Relaxed structures: P63mc CdBr2(0001) [4H polytype] on P-31m CaSb2O6(10-11)

5 cells of CdBr2(0001) on 2 of CaSb2O6(10-11), with [1-100] along [11-2-3]; the film is strained by +5.0% and −2.0% in the plane and −0.9% along its normal. The learned potential PET-MAD placed the film on the substrate, for up to three pairs of terminations. DFT then relaxed up to 6 Å on each side of the interface, with the rest of the substrate held and the rest of the film rigid, and the same atoms of each slab alone.

The interface (40 Br, 12 Ca, 20 Cd, 72 O and 24 Sb atoms), relaxed in r2SCAN+rVV10:
168
Lattice="-2.6265 6.7519 0 -7.8793 -6.7519 0 0 0 57.6" pbc="T T F"
O -6.807 1.977 7.103
O -1.555 1.977 7.103
O -5.898 -0.789 7.242
O -3.272 5.963 7.242
Sb -7.949 -5.869 7.83
Sb -5.322 0.883 7.83
O -6.933 -4.105 7.858
O -4.306 2.647 7.858
Ca -7.725 -1.828 8.233
Ca -2.472 -1.828 8.233
O -8.783 0.292 8.468
O -3.53 0.292 8.468
Sb -7.874 2.077 8.744
Sb -2.621 2.077 8.744
O -4.552 -2.842 9.169
O -1.926 3.91 9.169
O -6.256 1.152 9.533
O -1.004 1.152 9.533
O -6.913 -1.734 10.416
O -4.286 5.018 10.416
O -5.984 -4.457 10.6
O -3.357 2.295 10.6
Sb -5.248 -2.652 11.027
Sb -2.622 4.1 11.027
O -9.544 -0.921 11.315
O -4.291 -0.921 11.315
Ca -7.872 -5.5 11.633
Ca -5.246 1.252 11.633
O -8.847 -3.347 11.894
O -6.22 3.405 11.894
Sb -7.879 -1.621 12.161
Sb -2.626 -1.621 12.161
O -7.185 0.207 12.546
O -1.933 0.207 12.546
O -6.219 -2.534 12.78
O -3.593 4.218 12.78
O -6.913 -5.418 13.783
O -4.287 1.334 13.783
O -8.573 -1.406 14.016
O -3.32 -1.406 14.016
Sb -7.879 0.422 14.402
Sb -2.627 0.422 14.402
O -6.913 2.144 14.671
O -1.66 2.144 14.671
Ca -5.253 -2.443 14.962
Ca -2.626 4.309 14.962
O -6.219 -0.278 15.253
O -0.966 -0.278 15.253
Sb -7.879 -5.308 15.522
Sb -5.253 1.444 15.522
O -7.185 -3.48 15.907
O -4.559 3.272 15.907
O -8.846 0.531 16.141
O -3.593 0.531 16.141
O -9.54 -2.353 17.144
O -4.287 -2.353 17.144
O -5.947 1.659 17.378
O -0.694 1.659 17.378
Sb -7.879 -3.265 17.763
Sb -5.253 3.487 17.763
O -6.913 -1.543 18.032
O -4.287 5.209 18.032
Ca -7.879 0.622 18.323
Ca -2.626 0.622 18.323
O -6.219 -3.965 18.615
O -3.593 2.787 18.615
Sb -5.253 -2.243 18.884
Sb -2.626 4.509 18.884
O -9.812 -0.415 19.269
O -4.559 -0.415 19.269
O -8.846 -3.156 19.503
O -6.219 3.596 19.503
O -6.913 0.712 20.506
O -1.66 0.712 20.506
O -5.947 -2.028 20.739
O -3.32 4.724 20.739
Sb -5.253 -0.201 21.126
Sb -2.624 6.55 21.126
O -6.907 -5.233 21.39
O -4.281 1.518 21.385
Ca -5.27 3.669 21.638
Ca -7.881 -3.075 21.655
O -8.842 -0.901 21.974
O -3.592 -0.904 21.969
Sb -2.629 0.821 22.249
Sb -7.883 0.825 22.259
O -7.165 2.633 22.684
O -1.89 2.63 22.661
O -6.215 -0.083 22.87
O -0.963 -0.088 22.864
O -4.254 3.764 23.719
O -6.904 -2.97 23.776
O -8.586 1.019 24.114
O -3.31 1.019 24.102
Sb -5.284 -3.899 24.533
Sb -2.619 2.857 24.503
O -9.602 -2.116 24.804
O -4.356 -2.133 24.781
Ca -0.155 0.005 25.049
Ca -5.388 -0.005 25.062
O -6.223 2.27 25.427
O -0.952 2.276 25.416
Sb -5.195 4.014 25.414
Sb -7.828 -2.705 25.494
O -2.007 -1.064 25.985
O -7.237 -1.024 26.029
O -3.689 2.945 26.128
O -6.326 -3.789 26.189
Br -8.812 -2.867 28.651
Br -5.03 -1.468 28.719
Br -8.254 1.207 28.741
Br -1.418 -0.09 28.815
Br -4.665 2.566 28.881
Cd -7.376 -1.013 30.113
Cd -7.881 -5.126 30.328
Cd -3.206 4.387 30.29
Cd -3.715 0.299 30.378
Cd -6.884 2.988 30.38
Br -6.545 -3.249 31.78
Br -9.607 -0.644 31.804
Br -2.296 2.156 31.829
Br -2.84 -1.919 31.883
Br -6.021 0.697 31.854
Br -8.792 -2.755 34.954
Br -5.115 -1.405 34.954
Br -1.438 -0.054 34.954
Br -8.267 1.296 34.954
Br -4.59 2.646 34.954
Cd -6.517 -3.204 36.498
Cd -2.84 -1.854 36.498
Cd -9.669 -0.503 36.498
Cd -5.992 0.847 36.498
Cd -2.315 2.197 36.498
Br -7.92 -4.995 38.045
Br -7.395 -0.944 38.045
Br -3.718 0.407 38.045
Br -6.87 3.108 38.045
Br -3.193 4.458 38.045
Br -8.8 -2.762 41.198
Br -5.123 -1.412 41.198
Br -1.446 -0.062 41.198
Br -8.274 1.289 41.198
Br -4.598 2.639 41.198
Cd -7.923 -5.014 42.744
Cd -7.397 -0.962 42.744
Cd -3.72 0.388 42.744
Cd -6.872 3.089 42.744
Cd -3.195 4.439 42.744
Br -6.517 -3.225 44.293
Br -2.84 -1.874 44.293
Br -9.669 -0.524 44.293
Br -5.992 0.826 44.293
Br -2.315 2.177 44.293
Br -8.8 -2.688 47.41
Br -5.123 -1.337 47.41
Br -1.446 0.013 47.41
Br -8.274 1.364 47.41
Br -4.597 2.714 47.41
Cd -6.526 -3.137 48.946
Cd -2.849 -1.786 48.946
Cd -9.678 -0.436 48.946
Cd -6.001 0.914 48.946
Cd -2.324 2.265 48.946
Br -7.928 -4.931 50.485
Br -4.251 -3.581 50.485
Br -7.402 -0.88 50.485
Br -3.725 0.47 50.485
Br -3.2 4.522 50.485

The strained slab of P63mc CdBr2(0001) [4H polytype] alone (40 Br and 20 Cd atoms), relaxed in r2SCAN+rVV10:
60
Lattice="-2.6265 6.7519 0 -7.8793 -6.7519 0 0 0 35.84" pbc="T T F"
Br -8.798 -2.874 7.051
Br -5.12 -1.523 7.052
Br -1.443 -0.172 7.055
Br -8.272 1.178 7.053
Br -4.597 2.528 7.054
Cd -7.916 -5.128 8.597
Cd -7.393 -1.073 8.585
Cd -3.715 0.273 8.593
Cd -6.866 2.974 8.596
Cd -3.19 4.325 8.589
Br -6.512 -3.33 10.127
Br -2.834 -1.981 10.128
Br -9.664 -0.633 10.126
Br -5.988 0.718 10.128
Br -2.311 2.07 10.128
Br -8.792 -2.784 13.258
Br -5.115 -1.433 13.258
Br -1.438 -0.083 13.258
Br -8.267 1.268 13.258
Br -4.59 2.618 13.258
Cd -6.518 -3.232 14.802
Cd -2.841 -1.882 14.802
Cd -9.669 -0.532 14.802
Cd -5.992 0.819 14.802
Cd -2.315 2.169 14.802
Br -7.92 -5.023 16.348
Br -7.395 -0.972 16.348
Br -3.718 0.379 16.348
Br -6.87 3.079 16.348
Br -3.193 4.43 16.348
Br -8.8 -2.791 19.502
Br -5.123 -1.44 19.502
Br -1.446 -0.09 19.502
Br -8.275 1.261 19.502
Br -4.598 2.611 19.502
Cd -7.923 -5.042 21.047
Cd -7.397 -0.991 21.047
Cd -3.72 0.36 21.047
Cd -6.872 3.06 21.047
Cd -3.195 4.411 21.047
Br -6.517 -3.253 22.596
Br -2.841 -1.903 22.596
Br -9.669 -0.552 22.596
Br -5.992 0.798 22.596
Br -2.315 2.148 22.596
Br -8.8 -2.716 25.714
Br -5.123 -1.366 25.714
Br -1.446 -0.015 25.714
Br -8.275 1.335 25.714
Br -4.598 2.686 25.714
Cd -6.526 -3.165 27.25
Cd -2.849 -1.815 27.25
Cd -9.678 -0.464 27.25
Cd -6.001 0.886 27.25
Cd -2.324 2.236 27.25
Br -7.928 -4.959 28.789
Br -4.251 -3.609 28.789
Br -7.403 -0.908 28.789
Br -3.726 0.442 28.789
Br -3.2 4.493 28.789
